Relaxed surfaces of InAlHfY3Si4 (Pm)

Miller indices refer to the conventional cell with roughly a = 6.9 Å, b = 4.1 Å, c = 6.9 Å, beta = 90.3°. A slab's termination, or an adsorbate's site, needn't be the most stable one. Unless it was free, the lattice is the bulk crystal's, which may come from another functional.

A (001) slab (2 Al, 2 Hf, 2 In, 8 Si and 6 Y atoms), relaxed in r2SCAN with the first 7 atoms held:
20
Lattice="4.123 0 0 0 7.0523 0 0 0 28.2246" pbc="T T F"
Si 0 5.864 11.696
Y 2.062 0.975 12.333
Y 2.062 4.523 13.256
Si 0 2.493 13.687
In 0 6.718 14.538
Si 0 4.047 15.534
Y 2.062 1.959 15.825
In 0 6.699 7.596
Si 0 4.089 8.616
Y 2.062 2.027 8.665
Hf 2.062 5.431 9.897
Si 0 0.625 10.217
Al 0 3.292 11.025
Hf 2.062 5.42 16.776
Si 0 0.417 17.169
Al 0 3.178 18.008
Si 0 5.725 18.742
Y 2.062 0.839 19.263
Y 2.062 4.28 20.121
Si 0 2.448 20.436

A (001) slab (2 Al, 2 Hf, 2 In, 8 Si and 6 Y atoms), relaxed in r2SCAN with the first 7 atoms held:
20
Lattice="4.123 0 0 0 7.0523 0 0 0 28.0785" pbc="T T F"
Y 2.062 4.842 12.259
Si 0 2.811 12.691
In 0 7.037 13.541
Si 0 4.366 14.538
Y 2.062 2.278 14.828
Hf 2.062 5.751 15.726
Si 0 0.729 16.185
Si 0 4.488 7.686
Y 2.062 2.545 7.899
Hf 2.062 5.788 8.962
Si 0 0.846 9.062
Al 0 3.64 10.068
Si 0 6.227 10.769
Y 2.062 1.338 11.25
Al 0 3.496 17.036
Si 0 6.026 17.704
Y 2.062 1.238 18.207
Y 2.062 4.727 19.329
Si 0 2.783 19.511
In 0 0.038 20.472

A (100) slab (4 Al, 4 Hf, 4 In, 16 Si and 12 Y atoms), relaxed in r2SCAN with the first 16 atoms held:
40
Lattice="4.123 0 0 0 13.7898 0 0 0 29.3894" pbc="T T F"
Si 0 6.1 12.072
Si 0 12.995 12.072
Y 2.062 1.503 12.443
Y 2.062 8.398 12.443
Hf 2.062 4.977 13.511
Hf 2.062 11.872 13.511
Si 0 3.123 13.71
Si 0 10.018 13.71
In 0 0.324 14.695
In 0 7.219 14.695
Si 0 4.612 15.561
Si 0 11.507 15.561
Y 2.062 2.587 15.901
Y 2.062 9.482 15.901
Y 2.062 6.039 17.045
Y 2.062 12.934 17.045
In 0 13.742 7.686
Si 0 11.131 8.633
Y 2.062 2.274 8.707
Si 0 4.209 8.707
Y 2.062 9.251 8.881
Y 2.062 5.687 10.008
Y 2.062 12.604 10.05
Si 0 1.001 10.429
Si 0 7.871 10.383
Al 0 3.593 11.14
Al 0 10.485 11.139
Si 0 1.267 17.525
Si 0 8.157 17.451
Al 0 10.76 18.235
Al 0 3.877 18.263
Si 0 6.374 19.038
Si 0 13.324 19.222
Y 2.062 8.58 19.544
Y 2.062 1.783 19.621
Hf 2.062 11.797 20.15
Hf 2.062 5.138 20.362
Si 0 3.45 20.763
Si 0 10.2 20.785
In 0 7.111 21.767

A (10-1) slab (3 Al, 3 Hf, 3 In, 12 Si and 9 Y atoms), relaxed in r2SCAN with the first 12 atoms held:
30
Lattice="4.123 0 0 0 9.6321 0 0 0 29.7858" pbc="T T F"
Si 0 2.301 12.05
Y 2.062 7.163 12.693
In 0 4.712 13.366
Al 0 9.537 13.37
Y 2.062 2.188 14.106
Si 0 7.341 14.742
Si 0 0.937 15.802
Y 2.062 5.373 15.844
Si 0 3.344 15.982
Hf 2.062 8.751 15.961
Si 0 7.003 17.093
Y 2.062 2.233 17.736
Y 2.062 2.53 7.763
In 0 9.625 8.158
Al 0 4.72 8.542
Y 2.062 7.057 9.002
Si 0 2.462 9.695
Si 0 5.889 10.801
Si 0 8.264 10.839
Y 2.062 0.64 10.85
Hf 2.062 4.024 10.909
Al 0 4.653 18.441
In 0 9.435 18.51
Y 2.062 7.019 19.19
Si 0 2.35 19.724
Hf 2.062 3.937 20.771
Si 0 5.772 20.823
Si 0 8.161 20.959
Y 2.062 0.585 21.264
Si 0 2.552 22.035

A (10-2) slab (4 Al, 4 Hf, 4 In, 16 Si and 12 Y atoms), relaxed in r2SCAN with the first 15 atoms held:
40
Lattice="4.123 0 0 0 15.4105 0 0 0 27.4441" pbc="T T F"
Y 2.062 8.929 11.776
Y 2.062 0.179 12.244
In 0 2.806 12.371
Y 2.062 5.342 12.536
Hf 2.062 12.082 12.993
Si 0 13.852 13.437
Si 0 10.06 13.49
Al 0 7.365 13.954
Si 0 0.658 14.395
Si 0 4.84 14.531
Y 2.062 2.62 14.928
Y 2.062 9.281 15.396
In 0 11.908 15.523
Y 2.062 14.444 15.688
Hf 2.062 5.773 16.145
Al 0 4.37 8.001
Si 0 1.882 8.169
Si 0 13.199 8.303
Y 2.062 15.21 8.417
Y 2.062 6.425 9.02
In 0 9.029 9.11
Y 2.062 11.608 9.354
Hf 2.062 2.942 9.846
Si 0 0.955 10.332
Si 0 4.77 10.426
Al 0 13.632 10.778
Si 0 6.998 11.169
Si 0 11.042 11.354
Si 0 7.555 16.62
Si 0 3.81 16.685
Al 0 1.1 17.114
Si 0 13.895 17.563
Si 0 9.736 17.666
Y 2.062 11.812 18.355
Y 2.062 3.127 18.674
Y 2.062 7.968 18.695
In 0 5.634 18.762
Hf 2.062 15.112 19.044
Si 0 1.411 19.631
Si 0 13.337 19.804

A (10-3) slab (5 Al, 5 Hf, 5 In, 20 Si and 15 Y atoms), relaxed in r2SCAN with the first 20 atoms held:
50
Lattice="4.123 0 0 0 21.9467 0 0 0 27.3133" pbc="T T F"
Y 2.062 5.988 12.093
Si 0 12.848 12.076
Hf 2.062 2.409 12.33
Si 0 0.336 12.532
In 0 8.569 12.595
Al 0 19.549 12.603
Si 0 16.968 12.812
Y 2.062 14.714 12.886
Si 0 4.097 13.024
Y 2.062 11.055 13.123
Si 0 6.152 14.29
Y 2.062 21.238 14.306
Hf 2.062 17.659 14.543
Si 0 15.587 14.745
In 0 1.873 14.808
Al 0 12.853 14.816
Si 0 10.272 15.025
Y 2.062 8.018 15.099
Si 0 19.347 15.237
Y 2.062 4.359 15.336
Si 0 4.137 7.857
In 0 21.723 8.22
Y 2.062 6.122 8.273
Si 0 8.237 8.312
Al 0 10.73 8.488
Y 2.062 2.392 8.659
Y 2.062 12.61 9.817
Si 0 19.406 9.994
Hf 2.062 9.055 10.127
Si 0 7.021 10.325
In 0 15.156 10.312
Al 0 4.235 10.36
Si 0 1.599 10.579
Y 2.062 21.271 10.719
Y 2.062 17.678 10.848
Si 0 10.785 10.946
Hf 2.062 11.196 16.579
Y 2.062 14.633 16.625
Si 0 21.339 16.622
Al 0 6.229 17.01
Si 0 3.555 17.115
Si 0 9.12 17.089
In 0 17.125 17.065
Si 0 12.794 17.358
Y 2.062 19.439 17.37
Y 2.062 1.355 17.589
Y 2.062 7.953 18.738
Hf 2.062 4.529 18.759
Si 0 2.656 19.239
Si 0 6.201 19.546

A (20-1) slab (4 Al, 4 Hf, 4 In, 16 Si and 12 Y atoms), relaxed in r2SCAN with the first 15 atoms held:
40
Lattice="4.123 0 0 0 15.1953 0 0 0 27.7319" pbc="T T F"
Hf 2.062 10.786 11.6
Y 2.062 3.979 12.028
Al 0 1.582 12.092
Y 2.062 14.312 12.241
Y 2.062 7.56 12.61
Si 0 9.513 13.248
Si 0 5.692 13.414
In 0 12.224 13.689
Si 0 3.362 14.043
Si 0 15.16 14.114
Hf 2.062 1.7 14.797
Y 2.062 10.089 15.224
Al 0 7.691 15.288
Y 2.062 5.226 15.437
Y 2.062 13.669 15.807
Si 0 3.021 7.817
Si 0 6.485 7.851
Hf 2.062 4.766 8.552
Y 2.062 8.257 8.896
Y 2.062 12.877 8.94
Y 2.062 1.473 9.225
Al 0 10.68 9.184
Si 0 14.71 10.039
Si 0 3.379 10.11
In 0 6.127 10.502
Si 0 12.508 10.926
Si 0 8.931 10.954
Si 0 0.439 16.434
Si 0 11.804 16.598
In 0 3.142 17.017
Si 0 5.991 17.281
Si 0 9.549 17.253
Hf 2.062 7.777 17.845
Al 0 13.753 18.248
Y 2.062 0.951 18.535
Y 2.062 11.373 18.659
Y 2.062 4.631 19.312
Si 0 6.701 19.517
Si 0 2.593 19.632
In 0 9.345 19.992
